Relaxed surfaces of Pt2Si (I4/mmm)

Miller indices refer to the conventional cell with roughly a = 3.9 Å, c = 5.9 Å. A slab's termination, or an adsorbate's site, needn't be the most stable one. Unless it was free, the lattice is the bulk crystal's, which may come from another functional.

A (101) slab (6 Pt and 3 Si atoms), relaxed in r2SCAN:
9
Lattice="3.9452 0 0 -1.9726 3.5704 0 0 0 22.4411" pbc="T T F"
Pt 0 0.459 7.359
Si 1.973 1.665 7.866
Pt 0 2.825 8.798
Pt 1.973 1.59 10.389
Si 0 2.781 11.221
Pt 0 0.402 12.053
Pt 0 2.738 13.643
Si 0 0.328 14.575
Pt 1.973 1.534 15.082

A (101) slab with H added as an adsorbate (1 H, 18 Pt and 9 Si atoms), relaxed in r2SCAN with the first 15 atoms held:
28
Lattice="-5.9179 3.5704 0 -5.9179 -3.5704 0 0 0 22.4411" pbc="T T F"
Pt -5.918 -3.112 6.109
Pt -7.89 0.459 6.109
Pt -3.945 0.459 6.109
Si -7.89 -1.906 6.616
Si -3.945 -1.906 6.616
Si -5.918 1.665 6.616
Pt -9.863 -0.745 7.548
Pt -5.918 -0.745 7.548
Pt -1.973 -0.745 7.548
Pt -7.89 -1.98 9.139
Pt -3.945 -1.98 9.139
Pt -5.918 1.59 9.139
Si -9.863 -0.789 9.971
Si -5.918 -0.789 9.971
Si -1.973 -0.789 9.971
Pt -5.913 -3.169 10.807
Pt -7.889 0.404 10.783
Pt -3.949 0.4 10.802
Pt -9.818 -0.85 12.382
Pt -5.958 -0.843 12.386
Pt -1.977 -0.804 12.378
Si -7.89 0.335 13.339
Si -5.972 -3.205 13.363
Si -3.908 0.355 13.363
Pt -3.959 -2.031 13.777
Pt -5.908 1.552 13.777
Pt -7.903 -2.006 14.045
H -1.869 1.12 15.565

A (101) slab with S added as an adsorbate (18 Pt, 1 S and 9 Si atoms), relaxed in r2SCAN with the first 15 atoms held:
28
Lattice="-5.9179 3.5704 0 -5.9179 -3.5704 0 0 0 22.4411" pbc="T T F"
Pt -5.918 -3.112 6.109
Pt -7.89 0.459 6.109
Pt -3.945 0.459 6.109
Si -7.89 -1.906 6.616
Si -3.945 -1.906 6.616
Si -5.918 1.665 6.616
Pt -9.863 -0.745 7.548
Pt -5.918 -0.745 7.548
Pt -1.973 -0.745 7.548
Pt -7.89 -1.98 9.139
Pt -3.945 -1.98 9.139
Pt -5.918 1.59 9.139
Si -9.863 -0.789 9.971
Si -5.918 -0.789 9.971
Si -1.973 -0.789 9.971
Pt -5.923 -3.15 10.782
Pt -7.885 0.421 10.782
Pt -3.945 0.396 10.818
Pt -9.863 -0.822 12.33
Pt -5.961 -0.769 12.421
Pt -1.929 -0.769 12.421
Si -5.99 -3.104 13.334
Si -3.945 0.306 13.335
Si -7.818 0.466 13.334
Pt -3.945 -2.057 13.745
Pt -7.922 -1.825 13.987
Pt -5.886 1.746 13.987
S -3.945 1.118 15.375

A (101) slab with S added as an adsorbate (18 Pt, 1 S and 9 Si atoms), relaxed in r2SCAN with the first 15 atoms held:
28
Lattice="-5.9179 3.5704 0 -5.9179 -3.5704 0 0 0 22.4411" pbc="T T F"
Pt -5.918 -3.112 6.109
Pt -7.89 0.459 6.109
Pt -3.945 0.459 6.109
Si -7.89 -1.906 6.616
Si -3.945 -1.906 6.616
Si -5.918 1.665 6.616
Pt -9.863 -0.745 7.548
Pt -5.918 -0.745 7.548
Pt -1.973 -0.745 7.548
Pt -7.89 -1.98 9.139
Pt -3.945 -1.98 9.139
Pt -5.918 1.59 9.139
Si -9.863 -0.789 9.971
Si -5.918 -0.789 9.971
Si -1.973 -0.789 9.971
Pt -5.933 -3.171 10.79
Pt -7.87 0.413 10.802
Pt -3.957 0.391 10.797
Pt -9.844 -0.811 12.321
Pt -5.943 -0.918 12.432
Pt -2.044 -0.804 12.423
Si -7.859 0.375 13.284
Si -6.017 -3.224 13.374
Si -4.007 0.21 13.397
Pt -5.869 1.573 13.717
Pt -8.047 -2.088 13.98
Pt -4.039 -2.132 13.993
S -8.431 -0.048 15.359

A (001) slab (12 Pt and 6 Si atoms), relaxed in r2SCAN:
18
Lattice="5.5794 0 0 0 5.5794 0 0 0 23.1481" pbc="T T F"
Si 0 0 7.464
Pt 1.425 1.426 8.639
Pt 4.154 1.426 8.639
Pt 1.425 4.154 8.639
Pt 4.154 4.154 8.639
Si 2.79 0 10.06
Si 0 2.79 10.059
Pt 1.395 1.395 11.574
Pt 4.185 1.395 11.574
Pt 1.395 4.185 11.574
Pt 4.185 4.185 11.574
Si 0 0 13.089
Si 2.79 2.79 13.088
Pt 1.425 1.364 14.509
Pt 4.154 1.364 14.509
Pt 1.425 4.216 14.509
Pt 4.154 4.216 14.509
Si 0 2.79 15.684

A (001) slab with H added as an adsorbate (1 H, 24 Pt and 12 Si atoms), relaxed in r2SCAN with the first 22 atoms held:
37
Lattice="5.5794 5.5794 0 -5.5794 5.5794 0 0 0 23.1481" pbc="T T F"
Si 0 0 6.214
Si 0 5.579 6.214
Pt -1.425 1.426 7.389
Pt 1.425 1.426 7.389
Pt -4.154 4.154 7.389
Pt -1.425 4.154 7.389
Pt 1.425 4.154 7.389
Pt 4.154 4.154 7.389
Pt -1.425 7.005 7.389
Pt 1.425 7.005 7.389
Si 0 2.79 8.809
Si -2.79 5.579 8.81
Si 2.79 5.579 8.81
Si 0 8.369 8.809
Pt -1.395 1.395 10.324
Pt 1.395 1.395 10.324
Pt -4.185 4.185 10.324
Pt -1.395 4.185 10.324
Pt 1.395 4.185 10.324
Pt 4.185 4.185 10.324
Pt -1.395 6.974 10.324
Pt 1.395 6.974 10.324
Si 0 0.042 11.855
Si -2.748 2.79 11.853
Si 2.748 2.79 11.853
Si 0 5.538 11.854
Pt -4.139 4.23 13.243
Pt 4.139 4.23 13.243
Pt -1.441 6.928 13.243
Pt 1.441 6.928 13.243
Pt -1.416 4.206 13.322
Pt 1.416 4.206 13.322
Pt -4.164 6.954 13.322
Pt 4.164 6.954 13.322
Si 0 8.368 14.369
Si 0 2.791 14.577
H 0 2.795 16.063

A (001) slab with H added as an adsorbate (1 H, 24 Pt and 12 Si atoms), relaxed in r2SCAN with the first 22 atoms held:
37
Lattice="5.5794 5.5794 0 -5.5794 5.5794 0 0 0 23.1481" pbc="T T F"
Si 0 0 6.214
Si 0 5.579 6.214
Pt -1.425 1.426 7.389
Pt 1.425 1.426 7.389
Pt -4.154 4.154 7.389
Pt -1.425 4.154 7.389
Pt 1.425 4.154 7.389
Pt 4.154 4.154 7.389
Pt -1.425 7.005 7.389
Pt 1.425 7.005 7.389
Si 0 2.79 8.809
Si -2.79 5.579 8.81
Si 2.79 5.579 8.81
Si 0 8.369 8.809
Pt -1.395 1.395 10.324
Pt 1.395 1.395 10.324
Pt -4.185 4.185 10.324
Pt -1.395 4.185 10.324
Pt 1.395 4.185 10.324
Pt 4.185 4.185 10.324
Pt -1.395 6.974 10.324
Pt 1.395 6.974 10.324
Si 2.79 2.793 11.83
Si 0.003 5.58 11.83
Si 5.576 5.58 11.83
Si 2.79 8.366 11.83
Pt -4.162 4.208 13.288
Pt -1.416 4.208 13.287
Pt 1.416 4.207 13.255
Pt 4.164 4.207 13.256
Pt -4.162 6.952 13.286
Pt -1.416 6.952 13.286
Pt 1.416 6.952 13.256
Pt 4.164 6.952 13.256
H -2.796 5.563 13.731
Si 0.001 2.789 14.486
Si 0 8.368 14.486

A (001) slab with S added as an adsorbate (24 Pt, 1 S and 12 Si atoms), relaxed in r2SCAN with the first 22 atoms held:
37
Lattice="5.5794 5.5794 0 -5.5794 5.5794 0 0 0 23.1481" pbc="T T F"
Si 0 0 6.214
Si 0 5.579 6.214
Pt -1.425 1.426 7.389
Pt 1.425 1.426 7.389
Pt -4.154 4.154 7.389
Pt -1.425 4.154 7.389
Pt 1.425 4.154 7.389
Pt 4.154 4.154 7.389
Pt -1.425 7.005 7.389
Pt 1.425 7.005 7.389
Si 0 2.79 8.809
Si -2.79 5.579 8.81
Si 2.79 5.579 8.81
Si 0 8.369 8.809
Pt -1.395 1.395 10.324
Pt 1.395 1.395 10.324
Pt -4.185 4.185 10.324
Pt -1.395 4.185 10.324
Pt 1.395 4.185 10.324
Pt 4.185 4.185 10.324
Pt -1.395 6.974 10.324
Pt 1.395 6.974 10.324
Si 2.79 2.811 11.805
Si 0.023 5.58 11.808
Si 5.556 5.579 11.808
Si 2.79 8.348 11.805
Pt -4.163 4.208 13.282
Pt -1.417 4.209 13.28
Pt 1.416 4.204 13.259
Pt 4.163 4.204 13.26
Pt -4.163 6.95 13.28
Pt -1.417 6.949 13.282
Pt 1.417 6.954 13.259
Pt 4.163 6.954 13.259
Si 0 2.79 14.519
Si 0 8.368 14.52
S -2.79 5.579 14.718

A (001) slab with S added as an adsorbate (24 Pt, 1 S and 12 Si atoms), relaxed in r2SCAN with the first 22 atoms held:
37
Lattice="5.5794 5.5794 0 -5.5794 5.5794 0 0 0 23.1481" pbc="T T F"
Si 0 0 6.214
Si 0 5.579 6.214
Pt -1.425 1.426 7.389
Pt 1.425 1.426 7.389
Pt -4.154 4.154 7.389
Pt -1.425 4.154 7.389
Pt 1.425 4.154 7.389
Pt 4.154 4.154 7.389
Pt -1.425 7.005 7.389
Pt 1.425 7.005 7.389
Si 0 2.79 8.809
Si -2.79 5.579 8.81
Si 2.79 5.579 8.81
Si 0 8.369 8.809
Pt -1.395 1.395 10.324
Pt 1.395 1.395 10.324
Pt -4.185 4.185 10.324
Pt -1.395 4.185 10.324
Pt 1.395 4.185 10.324
Pt 4.185 4.185 10.324
Pt -1.395 6.974 10.324
Pt 1.395 6.974 10.324
Si 0 0.045 11.858
Si -2.749 2.79 11.853
Si 2.75 2.79 11.853
Si 0 5.535 11.858
Pt -4.137 4.232 13.24
Pt 4.136 4.233 13.241
Pt -1.442 6.928 13.24
Pt 1.444 6.926 13.241
Pt -1.412 4.199 13.31
Pt 1.411 4.198 13.309
Pt -4.167 6.96 13.31
Pt 4.169 6.962 13.31
Si 0.001 8.369 14.352
Si 0 2.79 14.654
S 0.003 2.79 16.629

A (001) slab with S added as an adsorbate (24 Pt, 1 S and 12 Si atoms), relaxed in r2SCAN with the first 22 atoms held:
37
Lattice="5.5794 5.5794 0 -5.5794 5.5794 0 0 0 23.1481" pbc="T T F"
Si 0 0 6.214
Si 0 5.579 6.214
Pt -1.425 1.426 7.389
Pt 1.425 1.426 7.389
Pt -4.154 4.154 7.389
Pt -1.425 4.154 7.389
Pt 1.425 4.154 7.389
Pt 4.154 4.154 7.389
Pt -1.425 7.005 7.389
Pt 1.425 7.005 7.389
Si 0 2.79 8.809
Si -2.79 5.579 8.81
Si 2.79 5.579 8.81
Si 0 8.369 8.809
Pt -1.395 1.395 10.324
Pt 1.395 1.395 10.324
Pt -4.185 4.185 10.324
Pt -1.395 4.185 10.324
Pt 1.395 4.185 10.324
Pt 4.185 4.185 10.324
Pt -1.395 6.974 10.324
Pt 1.395 6.974 10.324
Si 2.787 2.801 11.816
Si 0.014 5.577 11.822
Si 2.78 8.361 11.835
Si -0.008 11.146 11.839
Pt -1.428 4.201 13.229
Pt 1.442 4.225 13.243
Pt -4.165 6.937 13.23
Pt -1.433 6.934 13.225
Pt -4.154 4.21 13.288
Pt 4.162 4.217 13.26
Pt 1.434 6.95 13.26
Pt 4.148 6.937 13.278
Si 0.014 2.8 14.416
Si 0.031 8.399 14.488
S -1.142 7.172 15.679
